Relaxed crystal structures

NiPd3O4 (Pnnm), relaxed in r2SCAN+U:
{"group": "Pnnm", "cell": {"a": 4.232, "b": 8.513, "c": 5.365}, "sites": [["Ni", "2a", 0, 0, 0], ["Pd", "2c", 0, 0.5, 0], ["Pd", "4g", 0.5135, 0.2437, 0], ["O", "8h", 0.253, 0.124, 0.2463]]}
